Relaxed point defects in Ca3GeO (Pnma)

Each is one defect in a periodic cell, named by the atoms that it adds and removes. Nearby atoms may have rearranged, and its site needn't be the most stable one. Unless it was free, the lattice is the bulk crystal's, which may come from another functional.

One Ca vacancy (Ca47Ge16O16, charge -2), relaxed in r2SCAN+rVV10:
79
Lattice="-13.2497 0 0 -6.6249 9.377 6.6468 -6.6249 9.377 -6.6468" pbc="T T T"
O -19.861 9.379 -6.638
O -13.243 9.374 -6.641
Ca -14.961 9.247 -5.04
Ca -8.319 9.252 -5.026
Ca -18.271 9.146 -4.939
Ca -11.639 9.222 -4.945
Ca -16.713 11.786 -3.654
Ca -9.927 11.722 -3.562
O -16.554 4.689 -3.314
O -9.928 4.69 -3.319
Ge -13.257 7.045 -3.303
Ge -6.634 7.014 -3.331
O -16.58 9.38 -3.339
O -9.946 9.374 -3.335
Ge -19.937 11.642 -3.26
Ge -13.236 11.703 -3.32
O -16.518 14.049 -3.292
O -23.168 14.059 -3.317
Ca -16.561 7.025 -3.096
Ca -9.943 7.032 -3.122
Ca -18.316 13.936 -1.86
Ca -8.169 4.529 -1.782
Ca -14.864 9.49 -1.717
Ca -8.266 9.509 -1.677
Ca -14.915 13.943 -1.74
Ca -11.6 13.9 -1.664
Ca -4.908 4.523 -1.611
Ca -14.841 4.572 -1.646
Ca -11.564 9.521 -1.629
Ca -18.18 9.553 -1.623
Ca -21.592 13.886 -1.598
Ca -11.45 4.559 -1.43
Ca -6.625 7.025 -0.195
Ca -19.864 16.407 -0.22
Ca -13.245 16.4 -0.226
Ge -9.848 2.266 -0.076
Ge -9.889 7.143 -0.063
Ge -3.295 2.327 -0.01
O -13.283 4.675 -0.049
O -6.639 4.684 -0.011
Ge -16.574 7.019 0.014
Ca -13.054 6.966 -0.01
O -19.865 9.375 0.008
O -13.245 9.376 0.005
Ge -16.569 11.735 -0.003
Ge -9.951 11.727 0.025
O -19.887 14.065 -0.013
O -13.259 14.064 -0.014
Ge -23.202 16.392 0.006
Ge -16.578 16.421 -0.028
Ca -6.637 2.347 0.225
Ca -19.857 11.721 0.194
Ca -13.322 11.728 0.167
Ca -13.115 2.408 0.318
Ca -8.535 4.834 1.506
Ca -14.96 9.201 1.599
Ca -8.309 9.216 1.636
Ca -14.961 14.233 1.592
Ca -4.986 4.839 1.68
Ca -18.257 9.219 1.701
Ca -11.64 9.387 1.707
Ca -21.533 14.231 1.673
Ca -18.245 14.208 1.683
Ca -11.623 14.176 1.688
Ca -14.679 4.833 1.771
Ca -16.587 11.724 3.127
Ca -9.877 11.728 3.158
Ca -10.128 6.961 3.326
Ge -6.634 7.024 3.305
O -16.568 9.376 3.311
O -9.941 9.373 3.313
Ge -19.851 11.719 3.318
Ge -13.218 11.731 3.298
Ge -13.304 7.139 3.364
Ca -16.539 7.024 3.515
Ca -14.837 9.528 4.912
Ca -18.172 9.539 5.026
Ca -11.536 9.501 5.034
Ca -8.243 9.486 4.951

One interstitial O atom (Ca48Ge16O17, charge -2), loosely relaxed in r2SCAN+rVV10:
81
Lattice="-13.2497 0 0 -6.6249 9.377 6.6468 -6.6249 9.377 -6.6468" pbc="T T T"
O -19.878 9.409 -6.572
Ca -14.929 9.128 -5.021
Ca -11.608 9.125 -4.986
Ca -8.31 9.374 -4.977
Ca -18.229 9.407 -4.942
Ca -16.316 11.798 -3.583
Ca -10.169 11.79 -3.587
Ge -6.634 7.025 -3.532
Ge -19.874 11.744 -3.377
Ge -13.258 7.018 -3.318
O -16.545 9.404 -3.332
O -9.957 9.398 -3.328
Ge -13.239 11.712 -3.25
Ca -16.716 7.021 -3.17
Ca -9.798 7.022 -3.143
Ca -8.313 4.332 -1.657
Ca -14.892 4.617 -1.699
Ca -11.588 4.6 -1.672
Ca -14.886 9.428 -1.701
Ca -11.582 9.445 -1.661
Ca -8.305 9.705 -1.661
Ca -21.523 13.773 -1.674
Ca -14.86 14.105 -1.659
Ca -4.916 4.312 -1.635
Ca -18.156 9.723 -1.628
Ca -18.208 13.767 -1.649
Ca -11.615 14.07 -1.63
Ca -6.576 7.018 -0.76
Ca -19.872 16.403 -0.314
O -6.622 4.623 -0.121
Ge -16.492 7.017 -0.092
Ca -13.24 7.021 -0.139
Ge -10.044 7.02 -0.08
O -19.868 9.427 -0.116
O -6.626 0.014 -0.002
Ge -9.953 2.318 -0.012
Ge -3.285 2.315 -0.013
O -13.256 4.682 -0.012
O -13.256 9.358 -0.009
Ge -16.537 11.734 -0.013
Ge -9.95 11.725 -0.018
O -19.878 14.037 -0.002
Ca -13.272 2.346 0.068
Ca -13.274 11.694 0.069
O -13.253 14.006 0.074
Ge -23.143 16.396 0.076
Ge -16.607 16.398 0.057
Ca -13.225 16.398 0.184
Ca -6.636 2.385 0.413
Ca -19.884 11.665 0.413
O -6.673 7.022 1.319
Ca -14.959 4.775 1.63
Ca -11.561 4.758 1.641
Ca -8.148 5.295 1.64
Ca -8.157 8.749 1.629
Ca -14.97 9.266 1.623
Ca -11.568 9.285 1.649
Ca -21.551 14.293 1.635
Ca -5.13 5.278 1.671
Ca -18.382 8.755 1.67
Ca -14.927 14.046 1.675
Ca -11.601 14.014 1.7
Ca -18.229 14.295 1.657
Ca -16.793 11.629 3.056
Ca -9.696 11.619 3.058
O -16.577 4.722 3.318
O -9.929 4.727 3.321
Ge -13.268 7.019 3.28
O -16.576 9.322 3.321
O -9.927 9.313 3.321
Ge -13.251 11.679 3.274
O -16.58 14.022 3.316
O -9.925 14.014 3.317
Ge -19.868 11.71 3.397
Ca -16.371 7.023 3.675
Ca -10.176 7.021 3.65
Ge -6.57 7.025 3.958
Ca -8.233 9.315 4.984
Ca -18.234 9.351 5.022
Ca -14.896 9.646 4.97
Ca -11.576 9.651 5.002

One interstitial O atom (Ca48Ge16O17, charge -1, atomic moments summing to 0.5 μB), loosely relaxed in r2SCAN+rVV10:
81
Lattice="-13.2497 0 0 -6.6249 9.377 6.6468 -6.6249 9.377 -6.6468" pbc="T T T"
O -19.878 9.391 -6.609
Ca -14.924 9.118 -5.018
Ca -11.606 9.121 -4.99
Ca -8.299 9.334 -4.976
Ca -18.232 9.363 -4.952
Ca -16.357 11.771 -3.6
Ca -10.128 11.768 -3.609
Ge -6.636 7.02 -3.493
Ge -19.877 11.737 -3.372
Ge -13.255 7.018 -3.327
O -16.552 9.394 -3.336
O -9.951 9.391 -3.334
Ge -13.242 11.734 -3.257
Ca -16.699 7.02 -3.142
Ca -9.822 7.02 -3.125
Ca -8.303 4.364 -1.662
Ca -14.897 4.598 -1.696
Ca -11.587 4.574 -1.675
Ca -14.892 9.445 -1.701
Ca -11.584 9.469 -1.672
Ca -8.299 9.677 -1.664
Ca -21.519 13.769 -1.675
Ca -18.217 13.762 -1.658
Ca -14.891 14.028 -1.655
Ca -4.93 4.353 -1.644
Ca -18.174 9.69 -1.639
Ca -11.595 14 -1.639
Ca -6.603 7.021 -0.631
Ca -19.871 16.398 -0.327
Ca -13.236 7.022 -0.172
O -6.625 4.647 -0.084
Ge -16.506 7.024 -0.063
Ge -10.016 7.023 -0.059
O -19.873 9.395 -0.083
O -6.627 0.008 -0.006
Ge -9.951 2.322 -0.015
Ge -3.292 2.319 -0.019
O -13.252 4.683 -0.015
O -13.253 9.361 -0.015
Ge -16.543 11.728 -0.018
Ge -9.951 11.721 -0.017
O -19.877 14.035 -0.006
O -13.253 14.029 0.037
Ge -16.582 16.402 0.047
Ca -13.272 2.347 0.11
Ca -13.273 11.696 0.11
Ge -23.179 16.4 0.053
Ca -13.232 16.399 0.097
Ca -6.636 2.379 0.398
Ca -19.886 11.663 0.4
O -6.654 7.019 1.534
Ca -14.945 4.796 1.631
Ca -11.57 4.776 1.643
Ca -14.948 9.247 1.628
Ca -11.575 9.267 1.647
Ca -21.546 14.302 1.633
Ca -8.186 5.221 1.651
Ca -5.079 5.209 1.669
Ca -18.331 8.833 1.673
Ca -8.188 8.821 1.65
Ca -14.92 14.086 1.673
Ca -11.602 14.059 1.69
Ca -18.228 14.3 1.652
Ca -16.753 11.648 3.038
Ca -9.734 11.643 3.045
O -16.572 4.712 3.316
O -9.927 4.716 3.316
Ge -13.261 7.022 3.281
O -16.572 9.328 3.316
O -9.928 9.321 3.317
Ge -13.252 11.688 3.276
O -16.577 14.026 3.312
O -9.927 14.023 3.311
Ge -19.868 11.691 3.389
Ca -16.368 7.02 3.681
Ca -10.161 7.018 3.664
Ge -6.586 7.021 3.789
Ca -18.218 9.42 5.01
Ca -8.264 9.392 4.989
Ca -14.892 9.652 4.969
Ca -11.59 9.657 4.992

One interstitial Ge atom (Ca48Ge17O16, charge +2), loosely relaxed in r2SCAN+rVV10:
81
Lattice="-13.2497 0 0 -6.6249 9.377 6.6468 -6.6249 9.377 -6.6468" pbc="T T T"
O -19.843 9.36 -6.634
O -13.29 9.364 -6.635
Ca -11.596 9.331 -5.01
Ca -8.31 9.285 -5.035
Ca -18.305 9.092 -4.792
Ca -14.848 9.077 -4.812
Ca -9.91 11.695 -3.43
Ge -13.247 7.007 -3.309
Ge -6.632 7.003 -3.3
Ca -9.973 7.077 -3.289
O -9.94 9.379 -3.335
Ge -19.866 11.68 -3.303
Ge -13.268 11.681 -3.305
O -16.566 14.021 -3.32
O -9.94 14.03 -3.313
Ca -16.577 6.927 -3.09
O -16.566 9.22 -3.144
Ca -16.554 11.634 -3.007
Ca -11.732 4.778 -1.9
Ca -8.202 4.829 -1.845
Ca -11.6 9.44 -1.659
Ca -8.258 9.398 -1.681
Ca -11.613 13.917 -1.675
Ca -18.292 14.043 -1.739
Ca -14.908 14.067 -1.67
Ca -14.955 4.522 -1.584
Ca -4.979 4.502 -1.64
Ca -18.21 9.317 -1.553
Ca -14.897 9.297 -1.579
Ca -21.582 13.962 -1.612
Ge -9.947 2.804 -0.999
Ca -19.909 16.413 -0.166
Ca -13.174 16.41 -0.181
Ge -16.565 16.44 -0.053
Ge -3.317 2.303 0.012
O -13.219 4.635 -0.013
O -6.662 4.637 -0.012
Ca -13.198 6.977 -0.047
Ge -9.939 6.981 -0.023
Ca -6.635 6.978 -0.03
O -13.241 9.334 0.028
O -6.641 9.333 0.03
Ge -16.57 11.704 -0.034
Ge -9.941 11.688 0
O -19.892 14.059 -0.024
O -13.239 14.059 -0.023
Ge -23.189 16.396 0.02
Ca -13.238 2.307 0.129
Ca -6.693 2.311 0.112
Ge -16.566 6.959 0.059
Ca -19.831 11.698 0.097
Ca -13.343 11.7 0.108
Ge -9.945 1.774 0.94
Ca -18.176 14.222 1.52
Ca -11.539 4.666 1.616
Ca -8.307 9.274 1.64
Ca -14.89 14.262 1.589
Ca -8.28 4.69 1.681
Ca -4.953 4.708 1.651
Ca -14.869 4.752 1.707
Ca -18.257 9.226 1.714
Ca -14.9 9.187 1.69
Ca -11.602 9.293 1.667
Ca -21.487 14.136 1.712
Ca -11.586 14.116 1.657
Ca -16.543 11.767 2.902
O -16.566 14.17 3.145
Ca -9.927 11.686 3.195
Ge -13.25 7.004 3.315
Ge -6.633 6.997 3.311
O -16.567 9.366 3.316
O -9.941 9.355 3.316
Ge -19.872 11.701 3.304
Ge -13.264 11.705 3.305
O -9.94 14.001 3.346
Ca -9.952 7.014 3.39
Ca -16.591 6.998 3.46
Ca -11.587 9.443 4.99
Ca -8.273 9.421 4.967
Ca -18.201 9.481 4.987
Ca -14.914 9.452 4.965

One interstitial Ge atom (Ca48Ge17O16, charge +4), loosely relaxed in r2SCAN+rVV10:
81
Lattice="-13.2497 0 0 -6.6249 9.377 6.6468 -6.6249 9.377 -6.6468" pbc="T T T"
Ca -14.956 9.364 -5.049
Ca -8.331 9.356 -5.037
Ca -18.273 9.25 -4.94
Ca -11.636 9.177 -4.942
Ca -10.017 11.73 -3.523
Ge -6.655 7.032 -3.386
Ca -16.715 11.684 -3.385
O -9.929 4.695 -3.313
Ge -13.22 7.032 -3.277
O -16.554 9.368 -3.336
O -9.93 9.37 -3.312
Ge -19.872 11.727 -3.348
Ge -13.227 11.724 -3.326
O -16.595 14.008 -3.294
Ca -16.507 7.032 -3.196
Ca -9.814 7.032 -3.244
Ca -11.569 4.542 -1.656
Ca -8.184 4.46 -1.741
Ca -14.842 4.551 -1.724
Ca -14.853 9.512 -1.714
Ca -11.577 9.528 -1.662
Ca -8.196 9.606 -1.733
Ca -21.475 13.872 -1.735
Ca -14.894 13.904 -1.702
Ca -4.873 4.571 -1.618
Ca -18.135 9.493 -1.628
Ca -11.509 13.945 -1.578
Ca -18.181 13.957 -1.594
Ca -6.441 7.034 -0.45
Ca -19.97 16.41 -0.192
O -6.583 4.622 -0.053
Ca -13.36 7.034 -0.126
O -19.835 9.434 -0.051
Ge -9.966 2.328 -0.031
Ge -3.286 2.351 -0.01
O -13.226 4.701 -0.007
Ge -16.576 7.035 -0.007
O -13.227 9.367 -0.006
Ge -16.54 11.714 -0.01
Ge -9.96 11.729 -0.025
O -19.878 14.076 -0.005
O -13.257 14.073 -0.021
Ge -23.23 16.409 -0.016
Ge -16.562 16.41 0.027
Ca -13.333 16.41 -0.009
O -19.876 18.742 -0.004
Ca -6.428 2.304 0.102
Ge -9.88 7.04 0.071
Ca -13.234 11.723 0.149
Ca -19.699 11.759 0.105
Ca -13.23 2.345 0.152
Ca -8.334 4.257 1.596
Ca -14.965 4.756 1.593
Ca -14.955 9.311 1.602
Ca -8.327 9.764 1.607
Ca -21.59 14.083 1.589
Ca -14.966 14.088 1.598
Ca -11.664 4.765 1.746
Ca -5.018 4.84 1.674
Ge -8.183 7.002 1.71
Ca -18.25 9.241 1.659
Ca -11.661 9.307 1.74
Ca -11.659 14.189 1.719
Ca -18.269 14.258 1.711
Ca -16.639 11.715 3.128
O -3.332 4.702 3.308
Ge -13.264 7.033 3.3
O -16.578 9.366 3.308
Ge -19.852 11.715 3.319
Ge -13.243 11.712 3.296
Ca -10.076 11.755 3.252
O -23.177 14.073 3.31
Ge -6.585 7.054 3.418
O -9.967 9.429 3.353
Ca -16.402 7.035 3.484
Ca -10.168 7.037 3.674
Ca -14.858 9.573 4.923
Ca -11.561 9.486 5.044
Ca -8.276 9.544 4.961
Ca -18.143 9.499 5.06
O -6.632 9.371 6.63

One interstitial Ge atom (Ca48Ge17O16, charge -2), loosely relaxed in r2SCAN+rVV10:
81
Lattice="-13.2497 0 0 -6.6249 9.377 6.6468 -6.6249 9.377 -6.6468" pbc="T T T"
Ca -11.624 9.593 -4.979
Ca -8.259 9.595 -4.986
Ca -18.26 8.972 -4.922
Ca -14.87 8.975 -4.925
Ca -16.568 11.706 -3.865
Ca -9.929 7.054 -3.615
O -3.313 4.644 -3.287
O -9.937 4.74 -3.348
Ge -13.247 7.013 -3.305
Ge -6.628 7.012 -3.303
O -16.563 9.291 -3.254
O -9.938 9.386 -3.323
Ge -19.871 11.701 -3.309
Ge -13.263 11.704 -3.31
O -9.937 14.023 -3.323
O -16.564 14.115 -3.253
Ca -9.951 11.705 -3.058
Ca -16.564 6.978 -2.984
Ca -11.64 5.047 -1.685
Ca -8.238 5.051 -1.683
Ca -18.203 9.604 -1.665
Ca -14.921 9.604 -1.668
Ca -18.208 13.801 -1.671
Ca -14.927 13.803 -1.662
Ca -11.605 14.207 -1.652
Ca -14.887 4.426 -1.622
Ca -4.997 4.423 -1.632
Ca -11.601 9.196 -1.646
Ca -8.271 9.203 -1.649
Ca -21.529 14.2 -1.643
Ge -9.938 1.135 0.021
Ca -12.697 2.328 0.021
Ca -7.18 2.327 0.025
Ge -3.312 2.324 0.024
Ge -9.935 3.518 0.018
O -13.299 4.742 0.019
O -6.577 4.742 0.019
Ge -16.571 7.011 0.024
Ca -13.567 7.051 0.014
Ca -6.31 7.052 0.009
Ge -9.939 7.201 0.015
O -19.857 9.384 0.022
O -13.268 9.384 0.021
Ca -20.126 11.703 0.033
Ge -16.564 11.702 0.014
Ca -12.994 11.703 0.023
Ge -9.93 11.7 0.015
O -19.858 14.024 0.02
O -13.268 14.023 0.02
Ge -23.181 16.2 0.011
Ca -19.557 16.355 0.009
Ge -16.581 16.388 0.028
Ca -13.562 16.357 0.016
O -19.828 18.664 0.019
O -13.295 18.665 0.022
Ca -14.881 4.433 1.665
Ca -4.989 4.436 1.66
Ca -8.242 5.049 1.722
Ca -11.629 5.052 1.717
Ca -11.603 9.188 1.689
Ca -8.275 9.185 1.686
Ca -18.202 9.588 1.71
Ca -14.929 9.595 1.703
Ca -18.198 13.811 1.704
Ca -14.921 13.808 1.709
Ca -21.52 14.219 1.691
Ca -11.598 14.219 1.682
Ca -16.555 6.977 3.03
Ca -9.942 11.702 3.082
Ge -13.251 7.012 3.346
Ge -6.628 7.012 3.341
O -16.562 9.289 3.298
Ge -19.875 11.709 3.347
Ge -13.257 11.7 3.347
O -9.936 9.384 3.362
Ca -9.934 7.051 3.665
Ca -16.572 11.702 3.894
Ca -18.26 8.978 4.965
Ca -14.859 8.981 4.958
Ca -11.616 9.606 5.023
Ca -8.254 9.601 5.022

One interstitial Ge atom (Ca48Ge17O16, charge +1, atomic moments summing to 0.5 μB), loosely relaxed in r2SCAN+rVV10:
81
Lattice="-13.2497 0 0 -6.6249 9.377 6.6468 -6.6249 9.377 -6.6468" pbc="T T T"
Ca -11.605 9.308 -5.005
Ca -8.302 9.253 -5.032
Ca -18.278 9.148 -4.804
Ca -14.872 9.099 -4.829
Ca -9.898 11.687 -3.45
Ge -13.247 7.008 -3.308
Ge -6.627 7.005 -3.296
O -9.941 9.375 -3.336
Ge -19.883 11.675 -3.3
Ge -13.256 11.675 -3.299
O -9.939 14.019 -3.31
O -16.567 14.053 -3.293
Ca -9.986 7.076 -3.247
Ca -16.597 6.93 -3.113
O -16.564 9.219 -3.138
Ca -16.534 11.65 -2.981
Ca -11.734 4.733 -1.913
Ca -8.241 4.788 -1.816
Ca -18.315 14.054 -1.767
Ca -4.999 4.507 -1.655
Ca -8.257 9.417 -1.678
Ca -11.628 13.876 -1.685
Ca -14.926 14.104 -1.653
Ca -14.967 4.548 -1.568
Ca -14.892 9.269 -1.583
Ca -11.594 9.47 -1.647
Ca -21.6 13.923 -1.59
Ca -18.205 9.311 -1.55
Ge -9.984 2.702 -1.078
Ca -19.945 16.419 -0.188
Ca -13.128 16.417 -0.189
Ge -16.565 16.448 -0.062
Ge -3.319 2.301 0.011
O -13.219 4.635 -0.008
O -6.661 4.635 -0.002
Ca -13.149 6.971 -0.041
Ge -9.933 7.009 -0.017
Ca -6.665 6.972 -0.034
O -13.245 9.333 0.029
O -6.637 9.332 0.03
Ge -16.577 11.705 -0.037
Ge -9.943 11.685 0.005
O -19.891 14.063 -0.026
O -13.242 14.063 -0.022
Ge -23.186 16.371 0.022
O -26.465 18.738 0.007
O -19.915 18.741 0.006
Ca -13.268 2.306 0.13
Ca -6.675 2.308 0.126
Ge -16.565 6.954 0.051
Ca -19.795 11.7 0.108
Ca -13.39 11.701 0.116
Ge -9.91 1.897 1.004
Ca -18.158 14.247 1.499
Ca -11.48 4.606 1.57
Ca -4.938 4.72 1.645
Ca -8.312 9.291 1.631
Ca -11.571 14.097 1.638
Ca -14.877 14.298 1.604
Ca -8.28 4.663 1.698
Ca -14.844 4.768 1.733
Ca -14.904 9.146 1.692
Ca -18.263 9.197 1.725
Ca -11.61 9.333 1.668
Ca -21.477 14.136 1.719
Ca -16.529 11.751 2.865
O -16.566 14.178 3.133
Ca -9.91 11.694 3.201
Ge -13.246 7.008 3.313
Ge -6.634 6.991 3.312
O -16.568 9.325 3.29
O -9.943 9.364 3.314
Ge -19.894 11.698 3.297
Ge -13.252 11.708 3.297
O -9.94 14.005 3.349
Ca -9.975 7.022 3.359
Ca -16.596 6.984 3.501
Ca -11.591 9.447 4.988
Ca -8.265 9.405 4.959
Ca -18.172 9.518 4.998
Ca -14.945 9.498 4.979

One interstitial Ge atom (Ca48Ge17O16, charge -1, atomic moments summing to 0.5 μB), relaxed in r2SCAN+rVV10:
81
Lattice="-13.2497 0 0 -6.6249 9.377 6.6468 -6.6249 9.377 -6.6468" pbc="T T T"
Ca -11.61 9.584 -4.98
Ca -8.263 9.592 -4.981
Ca -18.269 8.997 -4.936
Ca -14.853 8.989 -4.932
Ca -16.553 11.71 -3.759
Ca -9.933 7.049 -3.595
O -3.314 4.646 -3.288
O -9.938 4.714 -3.317
Ge -13.251 7.014 -3.303
Ge -6.625 7.013 -3.305
O -16.563 9.314 -3.291
O -9.937 9.383 -3.321
Ge -19.851 11.702 -3.319
Ge -13.273 11.704 -3.315
O -9.938 14.024 -3.322
O -16.563 14.099 -3.278
Ca -9.943 11.704 -3.062
Ca -16.566 6.98 -3.005
Ca -11.652 5.035 -1.679
Ca -8.233 5.03 -1.672
Ca -18.208 9.587 -1.668
Ca -14.918 9.582 -1.666
Ca -18.21 13.819 -1.664
Ca -14.922 13.825 -1.655
Ca -14.895 4.438 -1.625
Ca -4.991 4.432 -1.631
Ca -11.597 9.201 -1.645
Ca -8.278 9.207 -1.645
Ca -21.531 14.202 -1.642
Ca -11.601 14.207 -1.648
Ge -9.935 1.152 -0.007
Ca -12.741 2.327 0.01
Ca -7.138 2.326 0.034
Ge -3.312 2.325 0.02
Ge -9.94 3.501 0.044
O -13.302 4.739 0.018
O -6.576 4.738 0.018
Ge -16.565 7.029 0.019
Ca -13.564 7.053 0.013
Ca -6.314 7.053 0.007
Ge -9.939 7.179 0.016
O -19.859 9.382 0.018
O -13.268 9.382 0.018
Ca -20.117 11.703 0.027
Ge -16.562 11.701 0.02
Ca -13.009 11.703 0.021
Ge -9.938 11.701 0.017
O -19.858 14.023 0.02
O -13.267 14.023 0.021
Ge -23.19 16.227 0.02
Ca -19.562 16.353 0.017
Ge -16.563 16.377 0.027
Ca -13.563 16.353 0.024
O -19.825 18.668 0.021
O -13.3 18.668 0.02
Ca -14.887 4.435 1.666
Ca -4.983 4.442 1.66
Ca -11.648 5.043 1.719
Ca -8.222 5.046 1.727
Ca -11.599 9.196 1.684
Ca -8.278 9.193 1.684
Ca -18.207 9.572 1.697
Ca -14.92 9.58 1.699
Ca -18.204 13.829 1.701
Ca -14.916 13.821 1.709
Ca -21.526 14.209 1.686
Ca -11.594 14.205 1.679
Ca -16.559 6.977 3.043
Ca -9.937 11.702 3.092
Ge -13.25 7.012 3.342
Ge -6.627 7.014 3.344
O -16.564 9.306 3.318
O -9.938 9.382 3.361
Ge -19.854 11.704 3.355
Ge -13.276 11.701 3.357
Ca -9.938 7.05 3.651
Ca -16.577 11.695 3.793
Ca -18.278 8.983 4.961
Ca -14.85 8.99 4.963
Ca -11.613 9.596 5.022
Ca -8.265 9.591 5.021

One interstitial Ca atom (Ca49Ge16O16, charge +2), loosely relaxed in r2SCAN+rVV10:
81
Lattice="-13.2497 0 0 -6.6249 9.377 6.6468 -6.6249 9.377 -6.6468" pbc="T T T"
O -19.643 9.373 -6.452
Ca -17.306 9.307 -5.931
Ca -8.523 9.179 -5.185
Ca -11.571 9.207 -5.013
Ca -14.619 9.192 -4.806
Ca -19.08 9.289 -4.093
O -16.752 9.37 -3.56
Ca -16.537 11.744 -3.595
Ca -9.904 11.73 -3.572
O -9.928 9.373 -3.362
Ge -6.732 6.842 -3.278
Ge -13.231 7.019 -3.316
Ge -13.255 11.698 -3.336
Ca -16.612 7.022 -3.163
Ge -19.922 11.818 -3.234
Ca -9.911 7.027 -3.082
Ca -14.886 4.549 -1.68
Ca -11.556 4.536 -1.668
Ca -8.22 4.535 -1.738
Ca -11.577 9.548 -1.689
Ca -21.513 13.916 -1.669
Ca -14.847 13.928 -1.728
Ca -11.546 13.859 -1.661
Ca -4.932 4.492 -1.646
Ca -14.865 9.52 -1.641
Ca -8.319 9.558 -1.625
Ca -18.179 13.906 -1.645
Ca -18.021 9.616 -1.404
Ca -6.608 7.036 -0.278
Ca -19.865 16.409 -0.273
Ca -13.208 7.037 -0.236
Ca -13.153 16.4 -0.196
Ge -9.844 2.453 -0.127
Ge -23.054 16.214 -0.093
O -6.601 0 -0.001
Ge -3.271 2.314 -0.019
O -13.231 4.688 -0.002
O -6.596 4.697 -0.007
Ge -9.931 7.048 -0.007
Ge -16.549 7.055 -0.043
O -19.839 9.39 -0.008
O -13.243 9.381 -0.028
Ge -16.506 11.748 -0.026
Ge -9.925 11.707 -0.012
O -19.846 14.071 0.002
O -13.222 14.069 -0.025
Ge -16.554 16.397 -0.045
Ca -13.251 2.365 0.235
Ca -6.628 2.357 0.213
Ca -19.898 11.741 0.234
Ca -13.246 11.722 0.211
Ca -14.915 4.895 1.64
Ca -8.297 4.899 1.59
Ca -18.194 9.155 1.633
Ca -11.568 9.233 1.636
Ca -8.261 9.194 1.644
Ca -14.934 14.224 1.591
Ca -11.608 4.887 1.673
Ca -4.983 4.872 1.674
Ca -14.877 9.195 1.656
Ca -11.606 14.146 1.672
Ca -21.515 14.212 1.656
Ca -18.23 14.257 1.671
Ca -16.525 11.738 3.056
Ca -9.917 11.718 3.076
O -16.558 4.692 3.294
O -9.925 4.689 3.288
Ge -13.238 7.043 3.301
Ge -6.61 7.051 3.336
O -16.567 9.386 3.291
O -9.909 9.378 3.317
Ge -19.892 11.748 3.314
Ge -13.227 11.704 3.297
O -23.184 14.067 3.312
O -16.562 14.068 3.285
Ca -9.943 7.035 3.523
Ca -16.544 7.034 3.559
Ca -18.401 9.601 4.676
Ca -8.304 9.522 4.944
Ca -14.844 9.567 4.916
Ca -11.593 9.546 4.957

O in place of one Ge atom (Ca48Ge15O17, charge +2), relaxed in r2SCAN+rVV10:
80
Lattice="-13.2497 0 0 -6.6249 9.377 6.6468 -6.6249 9.377 -6.6468" pbc="T T T"
O -13.27 9.392 -6.635
Ca -8.488 9.075 -5.194
Ca -15.154 9.284 -5.159
Ca -11.777 9.384 -4.774
Ca -18.583 9.396 -4.682
O -20.559 10.731 -4.024
Ca -9.547 11.683 -3.633
Ca -16.332 11.748 -3.375
O -9.941 4.678 -3.299
Ge -13.266 7.023 -3.342
Ge -6.61 6.989 -3.295
O -16.622 9.417 -3.287
O -9.94 9.364 -3.325
Ge -13.235 11.731 -3.329
O -16.562 14.077 -3.309
Ca -16.616 7.032 -3.225
Ca -10.072 7.04 -3.058
Ca -7.951 9.492 -2.051
Ca -14.667 9.405 -1.87
Ca -5.059 4.56 -1.753
Ca -11.617 13.755 -1.768
Ca -11.691 4.376 -1.684
Ca -14.979 4.574 -1.575
Ca -8.378 4.625 -1.574
Ca -14.905 14.074 -1.601
Ca -18.156 14.159 -1.601
Ca -11.337 9.664 -1.492
Ca -21.654 14.215 -1.494
Ca -17.877 9.353 -1.324
Ca -13.088 7.048 -0.291
Ca -13.055 16.426 -0.229
Ca -6.61 7.038 -0.135
O -19.832 9.423 -0.064
Ge -16.618 11.764 -0.064
Ge -3.328 2.359 -0.033
O -6.628 4.68 -0.003
Ge -16.572 7.011 -0.012
Ge -9.931 7.049 0.011
O -13.23 9.379 -0.015
Ge -9.777 11.796 -0.048
O -19.855 14.081 0.001
O -13.219 14.057 -0.01
Ge -23.183 16.425 0.009
Ge -16.597 16.352 -0.039
Ca -19.814 16.456 -0.002
Ca -6.698 2.334 0.142
O -13.265 4.674 0.081
Ge -9.997 2.417 0.158
Ca -13.395 11.715 0.171
Ca -19.871 11.751 0.284
Ca -13.507 2.299 0.469
Ca -8.456 9.3 1.407
Ca -11.43 4.915 1.537
Ca -15.061 9.16 1.503
Ca -4.885 4.689 1.587
Ca -11.5 14.14 1.557
Ca -8.177 4.827 1.742
Ca -14.911 5.171 1.651
Ca -18.158 14.181 1.664
Ca -14.828 14.318 1.733
Ca -11.757 9.261 1.816
Ca -21.441 14.191 1.773
Ca -18.427 9.306 1.893
Ca -16.465 11.718 3.092
Ca -9.914 11.715 3.166
O -16.477 4.672 3.304
Ge -6.632 7.014 3.307
O -16.575 9.382 3.336
O -9.929 9.391 3.296
Ge -19.861 11.732 3.315
Ge -13.27 11.681 3.302
O -9.939 14.058 3.32
Ge -13.223 6.938 3.369
Ca -9.863 7.078 3.446
Ca -16.779 7.057 3.548
Ca -14.755 9.379 4.826
Ca -8.086 9.496 4.796
Ca -11.421 9.481 5.155
Ca -18.059 9.678 5.219
O -6.63 9.371 6.63
